Relaxed point defects in Ba3Ho2O5Cl2 (I4/mmm)

Each is one defect in a periodic cell, named by the atoms that it adds and removes. Nearby atoms may have rearranged, and its site needn't be the most stable one. Unless it was free, the lattice is the bulk crystal's, which may come from another functional.

One interstitial Ho atom (Ba15Cl10Ho11O25, charge +3), loosely relaxed in r2SCAN:
61
Lattice="8.8052 -4.4026 0 -4.4026 -8.8052 0 -2.2013 -2.2013 -12.4336" pbc="T T T"
Ba -0.137 -13.365 -12.412
O -2.583 -6.558 -12.376
O 2.656 -10.984 -12.349
Ho 6.614 -6.611 -10.462
Ho -2.103 -11.041 -10.414
Ho 2.093 -6.607 -10.42
Ho 2.264 -11.016 -10.283
Ho -2.264 -6.57 -10.295
O -4.374 -11.143 -10.22
O 4.38 -6.472 -10.229
O 2.21 -4.421 -10.185
O 0.101 -11.04 -10.116
O -2.294 -8.809 -10.103
O -0.108 -6.605 -10.138
O 2.344 -13.225 -10.035
O 2.257 -8.803 -9.987
O -2.329 -4.384 -10.001
O 4.393 -11.001 -9.009
Ba -4.359 -9.278 -8.578
Ba 4.369 -8.321 -8.566
Ba -0.012 -13.227 -8.453
Ba -0.001 -8.814 -8.477
Ba 0.012 -4.4 -8.462
Cl -2.116 -11.078 -7.389
Cl 2.111 -6.529 -7.38
Cl 6.615 -6.595 -7.335
Cl 1.843 -11.034 -7.109
Cl -1.865 -6.617 -7.146
Ho 4.387 -11.002 -6.955
Cl 4.368 -8.944 -5.323
Cl -4.379 -8.658 -5.308
Cl 0.031 -8.801 -5.065
Cl 0.051 -4.384 -5.105
Cl 4.363 -4.428 -5.092
Ba 6.593 -6.611 -4.095
Ba 2.209 -2.22 -4.055
Ba 2.193 -6.593 -4.047
Ba 2.127 -10.997 -3.86
Ba -2.077 -6.575 -3.919
O -2.207 -4.362 -2.557
O 4.442 -10.986 -2.475
O -0.008 -2.164 -2.505
O -2.179 -8.804 -2.381
O 4.404 -6.646 -2.432
O 6.598 -4.41 -2.396
O -0.02 -11.023 -2.308
O 2.25 -8.776 -2.323
O 2.157 -4.431 -2.269
Ho -4.39 -8.783 -2.167
O 0.007 -6.569 -2.245
Ho 4.367 -4.444 -2.166
Ho 0.036 -8.805 -2.142
Ho -0.046 -4.327 -2.066
Ho 4.459 -8.821 -2.011
Ba 2.111 -6.541 -0.197
Ba 6.577 -6.511 -0.211
O -4.418 -8.818 -0.087
Ba -2.114 -6.662 -0.138
O 4.415 -4.473 -0.06
Ba 2.33 -2.078 -0.118
O 0.011 -8.845 -0.048

One interstitial Ho atom (Ba15Cl10Ho11O25, charge +2, atomic moments summing to 0.7 μB), relaxed in r2SCAN:
61
Lattice="8.8052 -4.4026 0 -4.4026 -8.8052 0 -2.2013 -2.2013 -12.4336" pbc="T T T"
Ba -0.115 -13.334 -12.402
O 2.674 -10.991 -12.36
O -2.585 -6.559 -12.383
Ho -2.12 -11.041 -10.406
Ho 2.117 -6.601 -10.41
Ho 6.611 -6.612 -10.444
Ho 2.278 -11.018 -10.29
Ho -2.279 -6.568 -10.293
O -4.382 -11.141 -10.201
O 0.091 -11.05 -10.169
O -0.094 -6.593 -10.197
O 4.389 -6.478 -10.203
O 2.21 -4.419 -10.158
O 2.325 -13.227 -10.056
O -2.262 -8.814 -10.147
O 2.247 -8.798 -10.03
O -2.317 -4.382 -10.01
O 4.399 -11.004 -9.166
Ba -4.347 -9.244 -8.548
Ba 0.004 -8.81 -8.499
Ba 4.355 -8.357 -8.516
Ba -0.003 -4.405 -8.453
Ba 0.011 -13.22 -8.445
Cl -2.113 -11.077 -7.388
Cl 2.112 -6.526 -7.375
Cl 6.618 -6.596 -7.333
Cl 1.775 -10.948 -7.157
Cl -1.797 -6.684 -7.197
Ho 4.39 -11.012 -7.069
Cl 4.315 -8.959 -5.25
Cl -4.331 -8.654 -5.241
Cl 0.068 -4.388 -5.092
Cl 4.349 -4.433 -5.082
Cl 0.031 -8.794 -5.039
Ba 6.595 -6.613 -4.095
Ba -2.1 -6.576 -3.961
Ba 2.197 -6.61 -4.021
Ba 2.203 -2.202 -4.049
Ba 2.145 -10.997 -3.896
O -2.207 -4.37 -2.568
O -0.008 -2.172 -2.496
O 4.442 -10.988 -2.425
O -2.185 -8.802 -2.377
O 4.41 -6.636 -2.423
O 6.6 -4.411 -2.413
O -0.023 -11.022 -2.34
O 2.244 -8.781 -2.288
Ho -4.394 -8.787 -2.165
O -0.002 -6.575 -2.239
O 2.159 -4.436 -2.237
Ho 4.375 -4.432 -2.153
Ho 0.028 -8.81 -2.134
Ho -0.051 -4.335 -2.069
Ho 4.458 -8.815 -2.018
Ba 6.576 -6.506 -0.183
Ba -2.13 -6.658 -0.123
Ba 2.086 -6.516 -0.129
O 4.465 -4.438 -0.052
Ba 2.305 -2.088 -0.077
O -0.019 -0.043 -0.079
O -0.026 -8.876 -0.042

O in place of one Cl atom (Ba15Cl9Ho10O26, charge -1), loosely relaxed in r2SCAN:
60
Lattice="8.8052 -4.4026 0 -4.4026 -8.8052 0 -2.2013 -2.2013 -12.4336" pbc="T T T"
O -1.977 -10.869 -12.419
O 2.061 -10.752 -12.428
O 2.077 -6.795 -12.428
O -2.066 -6.727 -12.415
Ba 0.212 -13.23 -12.311
Ba -4.422 -9.042 -12.298
Ba 4.392 -8.593 -12.33
Ba -0.239 -4.379 -12.302
O 2.231 -13.166 -10.394
O -4.359 -11.051 -10.341
Ho -2.12 -11.043 -10.314
Ho 2.224 -10.931 -10.323
Ho -2.238 -6.683 -10.301
Ho 2.129 -6.584 -10.315
O 4.364 -6.593 -10.277
Ho 6.601 -6.605 -10.185
O -2.215 -4.445 -10.221
O 4.394 -10.996 -9.985
O 2.194 -4.412 -10.005
O 0.052 -11.058 -9.891
O -2.238 -8.86 -9.928
O 2.235 -8.763 -9.887
O -0.047 -6.581 -9.924
Ba -4.517 -8.937 -8.359
Ba -0.004 -8.812 -8.352
Ba 4.48 -8.722 -8.387
Ba 4.526 -4.514 -8.37
Ba -0.104 -4.322 -8.386
O 6.662 -6.454 -8.038
Cl -2.234 -11.057 -7.314
Cl 2.252 -11.034 -7.308
Cl -2.247 -6.602 -7.302
Cl 2.221 -6.554 -7.335
Cl -4.39 -8.808 -5.061
Cl -0.031 -8.823 -5.089
Cl 4.441 -8.81 -5.12
Cl -0.041 -4.373 -5.118
Cl 4.442 -4.379 -5.115
Ba 2.194 -6.599 -4.075
Ba 6.593 -6.601 -4.057
Ba 2.212 -10.989 -3.988
Ba -2.194 -6.606 -3.976
Ba 2.207 -2.213 -3.985
O 2.223 -8.775 -2.481
O 4.389 -6.582 -2.508
O 2.185 -4.425 -2.462
O 0.01 -11.008 -2.426
O 0.017 -6.615 -2.448
O -2.203 -4.392 -2.45
O 0.024 -2.217 -2.362
O 4.38 -10.989 -2.273
O -2.184 -8.783 -2.286
O 6.591 -4.429 -2.348
Ho -4.409 -8.819 -2.087
Ho 0.039 -8.819 -2.077
Ho 4.418 -8.756 -2.086
Ho -0.021 -4.421 -2.083
Ho 4.378 -4.397 -2.093
Ba 2.188 -6.593 -0.117
O -0.023 -0.068 -0.01

O in place of one Ba atom (Ba14Cl10Ho10O26, charge -2), loosely relaxed in r2SCAN:
60
Lattice="8.8052 -4.4026 0 -4.4026 -8.8052 0 -2.2013 -2.2013 -12.4336" pbc="T T T"
O 4.4 -6.519 -11.181
Ho -2.217 -11.051 -10.366
Ho 2.237 -11.032 -10.4
Ho 2.173 -6.685 -10.436
Ho 6.623 -6.667 -10.429
Ho -2.215 -6.601 -10.397
O 0.005 -11.071 -10.097
O -2.176 -8.838 -10.13
O 2.205 -4.468 -10.083
O 2.182 -13.267 -9.995
O 4.409 -11.139 -9.974
O -4.399 -11.037 -9.983
O 2.156 -8.855 -9.962
O -0.011 -6.655 -9.951
O -2.15 -4.433 -9.958
O 4.397 -6.643 -9.683
Ba 0.01 -13.16 -8.393
Ba 4.406 -8.952 -8.419
Ba -4.421 -8.871 -8.427
Ba -0.002 -8.841 -8.449
Ba 0.009 -4.449 -8.426
Cl -2.189 -11.025 -7.364
Cl 2.191 -11.046 -7.327
Cl -2.199 -6.688 -7.337
Cl 6.568 -6.653 -7.305
Cl 2.235 -6.635 -7.339
Cl -4.429 -8.838 -5.157
Cl -0.021 -4.438 -5.165
Cl 0.04 -8.842 -5.141
Cl 4.397 -8.85 -5.142
Cl 4.436 -4.414 -5.137
Ba -2.212 -6.641 -4.081
Ba 2.2 -6.626 -4.069
Ba 2.214 -2.238 -4.098
Ba 2.221 -11.051 -4.028
Ba 6.615 -6.607 -3.972
O -2.194 -8.81 -2.569
O 2.194 -4.435 -2.591
O 4.424 -11.037 -2.466
O 4.335 -6.641 -2.531
O -2.185 -4.494 -2.521
O 0.097 -2.212 -2.519
O -0.035 -11.051 -2.368
O 2.204 -8.88 -2.389
O 0.029 -6.619 -2.387
O 6.601 -4.348 -2.428
Ho -0.024 -8.828 -2.163
Ho -4.397 -8.848 -2.086
Ho 4.449 -8.81 -2.11
Ho 4.391 -4.475 -2.076
Ho -0.005 -4.385 -2.13
Ba 2.198 -10.816 -0.123
O -3.869 -8.696 -0.051
Ba -2.23 -6.646 -0.058
Ba 2.099 -6.539 -0.071
Ba 2.202 -2.252 -0.071
O 4.322 -9.164 -0.037
O -0.058 -8.877 -0.046
O 0.332 -4.515 -0.046
O 3.822 -4.434 -0.049

O in place of one Ba atom (Ba14Cl10Ho10O26, charge -4), loosely relaxed in r2SCAN:
60
Lattice="8.8052 -4.4026 0 -4.4026 -8.8052 0 -2.2013 -2.2013 -12.4336" pbc="T T T"
Ho 6.527 -6.829 -10.691
Ho 2.214 -6.702 -10.374
Ho -2.249 -6.558 -10.386
Ho -2.259 -10.974 -10.333
Ho 2.196 -10.981 -10.334
O 2.177 -4.428 -10.183
O -4.48 -11.044 -10.149
O -0.048 -11.007 -10.052
O 4.378 -11.094 -9.996
O -0.026 -6.632 -9.962
O 4.385 -6.614 -10.005
O 2.159 -13.147 -9.878
O -2.222 -8.798 -9.941
O 2.095 -8.826 -9.85
O -2.219 -4.479 -9.674
Ba 0.039 -13.271 -8.477
Ba -4.507 -8.866 -8.456
Ba -0.057 -8.802 -8.38
Ba 4.393 -8.815 -8.427
Ba -0.046 -4.421 -8.429
Cl -2.229 -11.075 -7.361
Cl 2.146 -10.999 -7.267
Cl -2.252 -6.685 -7.261
Cl 2.183 -6.585 -7.326
Cl 6.567 -6.611 -7.25
Cl -4.419 -8.827 -5.203
Cl 4.345 -8.806 -5.154
Cl -0.051 -4.483 -5.189
Cl -0.03 -8.875 -5.082
Cl 4.373 -4.373 -5.139
Ba 2.143 -6.593 -4.062
Ba 2.232 -11.078 -3.962
Ba -2.301 -6.671 -3.996
Ba 6.592 -6.613 -4.024
Ba 2.161 -2.226 -4.033
O -0.01 -2.279 -2.776
O 4.369 -10.954 -2.57
O 4.298 -6.627 -2.594
O -0.024 -6.598 -2.511
O 2.176 -4.422 -2.489
O 2.155 -8.811 -2.398
O -2.224 -4.494 -2.449
O 6.589 -4.418 -2.444
O -0.03 -11.031 -2.262
O -2.276 -8.85 -2.307
Ho -0.053 -8.772 -2.11
Ho 4.397 -8.783 -2.105
Ho 4.415 -4.5 -2.077
Ho -0.045 -4.358 -2.061
Ho -4.477 -9.023 -1.758
O 4.267 -12.121 -0.006
Ba 2.215 -10.796 -0.009
O 4.213 -8.942 -0.003
O 0.009 -8.652 -0.005
Ba 2.131 -6.583 -0.002
Ba -2.335 -6.496 -0.002
O 0.18 -4.803 -0.007
O 4.052 -4.577 -0.009
Ba 2.493 -2.282 -0.011
O 0.197 -1.478 -0.009

O in place of one Ba atom (Ba14Cl10Ho10O26, charge -3, atomic moments summing to 0.8 μB), loosely relaxed in r2SCAN:
60
Lattice="8.8052 -4.4026 0 -4.4026 -8.8052 0 -2.2013 -2.2013 -12.4336" pbc="T T T"
Ho 6.527 -6.709 -10.502
Ho 2.205 -6.701 -10.372
Ho -2.24 -6.566 -10.355
Ho -2.249 -10.994 -10.328
Ho 2.197 -11.019 -10.347
O 2.146 -4.438 -10.2
O -4.461 -11.03 -10.073
O -0.041 -11.05 -10.065
O 4.38 -11.124 -10.003
O -2.209 -8.807 -10
O -0.024 -6.64 -9.959
O 4.368 -6.597 -9.955
O 2.155 -13.214 -9.879
O 2.088 -8.852 -9.904
O -2.202 -4.448 -9.753
Ba -4.472 -8.856 -8.423
Ba -0.052 -8.82 -8.393
Ba 4.377 -8.836 -8.449
Ba -0.034 -4.435 -8.415
Ba 4.398 -4.449 -8.445
Cl -2.23 -11.065 -7.359
Cl 2.151 -11.019 -7.301
Cl -2.247 -6.676 -7.292
Cl 2.17 -6.605 -7.331
Cl 6.567 -6.626 -7.267
Cl -4.428 -8.839 -5.17
Cl -0.043 -4.467 -5.157
Cl -0.029 -8.867 -5.083
Cl 4.35 -8.824 -5.149
Cl 4.365 -4.39 -5.125
Ba 2.197 -11.058 -4.008
Ba -2.276 -6.657 -4.022
Ba 2.151 -6.619 -4.05
Ba 6.575 -6.63 -3.998
Ba 2.169 -2.229 -4.03
O 0.001 -2.249 -2.692
O 4.355 -11.014 -2.568
O 4.291 -6.65 -2.547
O -0.011 -6.605 -2.453
O 2.176 -4.433 -2.493
O 6.57 -4.391 -2.489
O 2.16 -8.856 -2.381
O -2.259 -8.831 -2.375
O -2.223 -4.519 -2.447
O -0.054 -11.041 -2.246
Ho -0.048 -8.791 -2.116
Ho 4.399 -8.817 -2.102
Ho 4.404 -4.501 -2.081
Ho -0.038 -4.366 -2.088
Ho -4.477 -8.911 -1.946
O 4.342 -12.237 -0.007
Ba 2.188 -10.827 -0.002
O 4.233 -9.055 -0.008
O -0.039 -8.709 -0.006
Ba -2.227 -6.509 -0.005
Ba 2.127 -6.548 -0.009
O 0.197 -4.675 -0.005
O 4.036 -4.524 -0.009
Ba 2.459 -2.259 -0.011
O 0.133 -1.164 -0.006

O in place of one Ho atom (Ba15Cl10Ho9O26, charge +1), loosely relaxed in r2SCAN:
60
Lattice="8.8052 -4.4026 0 -4.4026 -8.8052 0 -2.2013 -2.2013 -12.4336" pbc="T T T"
O 1.996 -11.17 -12.379
O -1.861 -10.951 -12.423
O -2.024 -6.713 -12.412
O 2.387 -6.599 -12.373
Ba -4.702 -9.116 -12.276
Ba 4.579 -8.458 -12.338
Ba -0.503 -4.146 -12.138
O 4.578 -6.237 -10.393
O 1.865 -13.465 -10.313
Ho -2.055 -11.046 -10.325
Ho 2.238 -10.853 -10.322
Ho -2.275 -6.773 -10.331
Ho 2.064 -6.55 -10.305
O -4.228 -11.048 -10.199
O 4.315 -11.468 -10.124
O 2.508 -8.744 -10.062
O -2.391 -4.605 -10.136
O -0.017 -6.6 -9.994
O -2.057 -8.905 -9.872
O 5.831 -5.915 -9.856
O 0.115 -11.025 -9.754
O 2.259 -4.422 -9.849
Ba -4.398 -9.03 -8.37
Ba -0.165 -4.282 -8.448
Ba 0.017 -8.784 -8.258
Ba 4.555 -8.797 -8.317
Ba -0.083 -13.095 -8.12
Cl 2.345 -11.059 -7.374
Cl 2.305 -6.646 -7.382
Cl -2.265 -6.653 -7.332
Cl -2.236 -11.018 -7.229
Cl 6.549 -6.576 -7.134
Cl -4.366 -8.829 -5.119
Cl -0.032 -8.815 -5.099
Cl 4.422 -8.807 -5.103
Cl -0.001 -4.414 -5.122
Cl 4.396 -4.381 -5.041
Ba 2.218 -10.982 -4.096
Ba 2.213 -6.613 -4.091
Ba -2.182 -6.586 -4.021
Ba 6.583 -6.623 -3.986
Ba 2.198 -2.234 -3.955
O 2.226 -8.793 -2.468
O 0.066 -11.001 -2.438
O 4.372 -10.986 -2.421
O 0.073 -6.623 -2.432
O 2.196 -4.461 -2.407
O -2.207 -4.422 -2.411
O 6.581 -4.394 -2.391
O -2.185 -8.77 -2.275
O 4.365 -6.593 -2.33
O -0.01 -2.216 -2.33
Ho -4.419 -8.788 -2.21
Ho 0.021 -8.82 -2.084
Ho 4.422 -8.795 -2.053
Ho -0.024 -4.429 -2.066
Ho 4.377 -4.374 -2.049
Ba 2.221 -11 -0.207
Ba 2.113 -6.579 -0.221
O 4.356 -13.203 -0.123

O in place of one Ho atom (Ba15Cl10Ho9O26, charge -1), loosely relaxed in r2SCAN:
60
Lattice="8.8052 -4.4026 0 -4.4026 -8.8052 0 -2.2013 -2.2013 -12.4336" pbc="T T T"
O -2.076 -10.739 -12.415
O 2.143 -10.633 -12.413
O 2.284 -6.864 -12.386
O -2.2 -6.454 -12.381
Ba -0.433 -4.198 -12.255
Ba 0.363 -13.589 -12.154
Ba -4.643 -9.291 -12.105
Ho -2.032 -11.071 -10.347
Ho 2.213 -10.872 -10.312
O 4.536 -6.943 -10.313
Ho -2.292 -6.707 -10.297
Ho 2.057 -6.605 -10.319
O -2.582 -4.298 -10.343
O 2.182 -13.047 -10.226
O 2.624 -4.497 -10.156
O -4.19 -11.185 -10.149
O -0.071 -6.308 -10.061
O -2.207 -8.803 -9.977
O 4.388 -11.009 -9.86
O 5.894 -7.33 -9.886
O 0.084 -10.921 -9.793
O 2.143 -8.702 -9.732
Ba -4.55 -8.974 -8.508
Ba 0.211 -13.226 -8.409
Ba -0.066 -4.22 -8.391
Ba -0.035 -8.807 -8.277
Ba 4.333 -8.823 -8.266
Cl -2.182 -6.506 -7.362
Cl 2.212 -6.441 -7.377
Cl -2.186 -11.074 -7.323
Cl 2.238 -11.037 -7.225
Cl 6.597 -6.625 -7.14
Cl -4.356 -8.773 -5.145
Cl -0.012 -8.784 -5.084
Cl 4.387 -8.811 -5.07
Cl 0.002 -4.376 -5.103
Cl 4.409 -4.351 -5.095
Ba 2.205 -6.566 -4.067
Ba 2.193 -10.972 -3.958
Ba -2.179 -6.566 -3.967
Ba 6.58 -6.583 -4.026
Ba 2.206 -2.208 -3.983
O 4.386 -6.561 -2.463
O 0 -10.989 -2.427
O -2.174 -8.779 -2.379
O 2.214 -8.705 -2.436
O 0.04 -6.584 -2.444
O 2.187 -4.428 -2.357
O 6.587 -4.422 -2.378
O -2.212 -4.328 -2.432
O 0 -2.208 -2.4
O 4.386 -10.966 -2.342
Ho -4.393 -8.792 -2.2
Ho 0.021 -8.801 -2.061
Ho 4.404 -8.77 -2.072
Ho -0.03 -4.408 -2.063
Ho 4.383 -4.361 -2.052
Ba 2.197 -6.636 -0.244
O -4.366 -8.825 -0.139
Ba 6.613 -6.524 -0.144

O in place of one Ho atom (Ba15Cl10Ho9O26, charge -3), loosely relaxed in r2SCAN:
60
Lattice="8.8052 -4.4026 0 -4.4026 -8.8052 0 -2.2013 -2.2013 -12.4336" pbc="T T T"
Ba -4.433 -8.871 -12.074
Ba -0.376 -3.845 -11.977
Ba 0.518 -13.683 -11.919
O -2.743 -4.529 -11.093
Ho 2.103 -6.539 -10.361
Ho -2.095 -10.976 -10.349
Ho 2.247 -10.884 -10.31
Ho -2.209 -6.664 -10.343
O 2.202 -13.018 -10.074
O 4.423 -11.059 -9.959
O -4.221 -10.979 -10.014
O 0.066 -10.935 -9.971
O 4.232 -6.472 -10.035
O 2.19 -4.349 -10.018
O -2.187 -8.804 -9.888
O 2.197 -8.709 -9.934
O -0.048 -6.552 -9.902
O -2.004 -4.422 -9.821
Ba 4.49 -8.595 -8.582
Ba -4.521 -8.913 -8.464
Ba 0.125 -13.253 -8.427
Ba 0.01 -8.75 -8.367
Ba 0.059 -4.254 -8.347
Cl -2.107 -11.015 -7.269
Cl 2.25 -10.929 -7.293
Cl -2.224 -6.547 -7.305
Cl 2.196 -6.508 -7.299
Cl 6.602 -6.595 -7.175
Cl 4.393 -8.735 -5.15
Cl -4.442 -8.81 -5.15
Cl 0.032 -8.79 -5.146
Cl 4.443 -4.37 -5.102
Cl -0.003 -4.318 -5.101
Ba 2.21 -6.567 -4.08
Ba -2.177 -6.545 -4.087
Ba 2.177 -10.962 -4.016
Ba 6.602 -6.57 -4.01
Ba 2.185 -2.19 -4.011
O 4.393 -10.944 -2.615
O -2.176 -8.765 -2.636
O 0.021 -6.582 -2.598
O -0.025 -10.956 -2.52
O 2.187 -4.442 -2.48
O 2.191 -8.698 -2.432
O 4.411 -6.567 -2.436
O -2.2 -4.322 -2.414
O 6.599 -4.405 -2.324
O -0.009 -2.181 -2.308
Ho -4.347 -8.73 -2.197
Ho -0.024 -8.766 -2.11
Ho 4.385 -8.809 -2.125
Ho 4.358 -4.308 -2.103
Ho 0.004 -4.425 -2.048
O -4.079 -8.47 -0.172
Ba 6.35 -6.531 -0.241
Ba 2.18 -6.611 -0.133
O 4.485 -8.635 -0.019
O -0.126 -8.517 -0.02
O 0.107 -4.907 -0.006
O 4.346 -4.641 -0.031

O in place of one Ho atom (Ba15Cl10Ho9O26, charge -2, atomic moments summing to 0.9 μB), loosely relaxed in r2SCAN:
60
Lattice="8.8052 -4.4026 0 -4.4026 -8.8052 0 -2.2013 -2.2013 -12.4336" pbc="T T T"
Ba -4.444 -8.856 -12.167
Ba -0.414 -3.889 -12.052
Ba 0.531 -13.612 -11.963
O -2.776 -4.504 -11.046
Ho 2.058 -6.572 -10.372
Ho -2.057 -10.94 -10.346
Ho 2.275 -10.881 -10.315
Ho -2.221 -6.665 -10.34
O 2.261 -13.028 -10.062
O -4.207 -11.099 -10
O 0.076 -10.985 -10.004
O 4.19 -6.363 -10.024
O 2.167 -4.341 -10.031
O 4.428 -11.047 -9.92
O -2.205 -8.814 -9.862
O 2.196 -8.708 -9.907
O -0.058 -6.548 -9.887
O -2.013 -4.425 -9.798
Ba 4.489 -8.584 -8.544
Ba 0.171 -13.224 -8.37
Ba -4.497 -8.886 -8.411
Ba 0.005 -8.758 -8.323
Ba 0.032 -4.309 -8.273
Cl -2.114 -11.037 -7.278
Cl 2.258 -10.921 -7.288
Cl -2.223 -6.554 -7.283
Cl 2.2 -6.505 -7.293
Cl 6.62 -6.599 -7.148
Cl -4.439 -8.815 -5.168
Cl 0.025 -8.792 -5.164
Cl 4.4 -8.734 -5.166
Cl 4.439 -4.362 -5.118
Cl -0.008 -4.319 -5.106
Ba -2.18 -6.555 -4.092
Ba 2.209 -6.574 -4.11
Ba 2.18 -10.956 -4.028
Ba 6.6 -6.566 -4.038
Ba 2.188 -2.184 -4.023
O 4.394 -10.941 -2.594
O -2.178 -8.77 -2.605
O 0.021 -6.589 -2.592
O -0.025 -10.957 -2.517
O 4.407 -6.566 -2.452
O 2.185 -4.448 -2.484
O 2.194 -8.694 -2.428
O -2.198 -4.322 -2.421
O 6.596 -4.403 -2.33
O -0.006 -2.181 -2.265
Ho -4.356 -8.728 -2.206
Ho -0.019 -8.773 -2.106
Ho 4.389 -8.801 -2.136
Ho 0.003 -4.428 -2.063
Ho 4.357 -4.308 -2.109
Ba 6.395 -6.531 -0.311
O -4.097 -8.476 -0.167
Ba 2.183 -6.595 -0.23
O 4.492 -8.663 -0.019
O -0.123 -8.508 -0.004
O 0.099 -4.873 -0.003
O 4.34 -4.653 -0.03

Cl in place of one O atom (Ba15Cl11Ho10O24, charge +1), loosely relaxed in r2SCAN:
60
Lattice="8.8052 -4.4026 0 -4.4026 -8.8052 0 -2.2013 -2.2013 -12.4336" pbc="T T T"
O 2.111 -10.349 -12.426
Cl 2.202 -13.209 -10.716
Ho -2.203 -11.007 -10.338
Ho 2.188 -10.629 -10.341
Ho -2.253 -6.617 -10.335
Ho 2.259 -6.591 -10.337
Ho -2.192 -2.583 -10.35
O 0.002 -6.609 -10.2
O -2.248 -8.806 -10.059
O 2.249 -4.403 -10.06
O -4.424 -11.079 -9.985
O 4.337 -10.987 -9.973
O 0.017 -10.937 -9.973
O 4.469 -6.624 -9.974
O 2.193 -8.659 -9.702
O -2.194 -4.55 -9.698
Ba -0.064 -13.193 -8.382
Ba -4.339 -8.806 -8.375
Ba 0.048 -4.458 -8.351
Ba -0.039 -8.759 -8.338
Ba 4.403 -8.811 -8.232
Cl 2.185 -11.117 -7.356
Cl 6.621 -6.488 -7.379
Cl -2.218 -11.001 -7.317
Cl -2.193 -6.673 -7.262
Cl 2.216 -6.543 -7.27
Cl 0.021 -8.818 -5.072
Cl -4.394 -8.735 -5.068
Cl -0.017 -4.45 -5.087
Cl 4.387 -4.344 -5.095
Cl 4.406 -8.882 -5.029
Ba 6.605 -6.591 -4.14
Ba 2.187 -2.186 -4.062
Ba 2.224 -11.029 -4.036
Ba -2.219 -6.604 -4.007
Ba 2.21 -6.614 -4.045
O 4.433 -6.602 -2.583
O -0.031 -2.205 -2.588
O -2.195 -8.792 -2.408
O 2.198 -8.837 -2.413
O 0.025 -11.025 -2.326
O -0.021 -6.588 -2.32
O -2.226 -4.403 -2.316
O 2.201 -4.401 -2.303
O 6.628 -4.4 -2.34
Ho 0.004 -8.807 -2.154
Ho -0.001 -4.355 -2.157
Ho 4.402 -4.449 -2.162
O 4.409 -11.01 -2.029
Ho -4.374 -8.854 -2.04
Ho 4.372 -8.761 -2.03
Ba 6.603 -6.607 -0.272
Ba 1.963 -11.017 -0.236
Ba -1.955 -6.588 -0.234
O -0.001 -8.818 -0.03
Ba 2.134 -6.483 -0.027
O 4.497 -4.457 -0.034
O -0.093 -4.35 -0.03
Ba 2.278 -2.305 -0.027
O 0.082 -0.661 -0.001

Cl in place of one Ba atom (Ba14Cl11Ho10O25, charge +1), loosely relaxed in r2SCAN:
60
Lattice="8.8052 -4.4026 0 -4.4026 -8.8052 0 -2.2013 -2.2013 -12.4336" pbc="T T T"
Ba -0.126 -8.858 -12.414
Ba 0.011 -13.198 -12.278
Ba -4.386 -8.869 -12.339
Ba -0.076 -4.42 -12.333
Ba 4.435 -8.823 -12.016
Ho 2.191 -11.033 -10.362
Ho 2.154 -6.585 -10.37
Ho -2.204 -11.022 -10.339
Ho -2.183 -6.645 -10.339
Ho 6.61 -6.563 -10.34
O -2.217 -4.401 -10.257
O 2.22 -8.807 -10.184
O 4.381 -6.62 -10.171
O -4.404 -11.005 -10.123
O 0.001 -11.024 -10.083
O 4.41 -10.975 -10.119
O 2.196 -13.198 -9.965
O -2.206 -8.825 -10.028
O -0.012 -6.588 -9.975
O 2.204 -4.402 -10.027
Ba 0.004 -13.224 -8.352
Ba -4.417 -8.824 -8.358
Ba -0.003 -8.815 -8.422
Ba -0.011 -4.386 -8.372
Ba 4.408 -8.787 -8.348
Cl 6.577 -6.659 -7.459
Cl -2.19 -11.007 -7.362
Cl 2.216 -10.959 -7.397
Cl -2.23 -6.587 -7.377
Cl 2.201 -6.636 -7.397
Cl -4.36 -8.799 -5.119
Cl 0.007 -8.815 -5.146
Cl 4.29 -8.828 -5.107
Cl 0.034 -4.427 -5.117
Cl 4.349 -4.344 -5.113
Ba 2.21 -11.075 -4.265
Ba -2.218 -6.557 -4.179
Ba 2.174 -6.572 -4.224
Ba 2.135 -2.187 -4.149
Cl 6.516 -6.58 -2.598
O 0.207 -10.988 -2.465
O 4.29 -11.02 -2.549
O -0.159 -6.582 -2.48
O 6.583 -4.7 -2.462
O 2.221 -4.48 -2.474
O -2.193 -8.863 -2.419
O 4.777 -6.589 -2.448
O -2.236 -4.217 -2.408
O 2.238 -8.458 -2.339
Ho 4.342 -8.904 -2.155
Ho 0.014 -8.772 -2.152
Ho 4.344 -4.279 -2.158
O 0.032 -2.202 -2.238
Ho -4.339 -8.798 -2.14
Ho 0.014 -4.425 -2.146
O 4.27 -4.25 -0.056
O 4.417 -12.967 -0.035
O 4.372 -9.018 -0.046
O 0.021 -8.736 -0.032
O 0.129 -4.566 -0.026
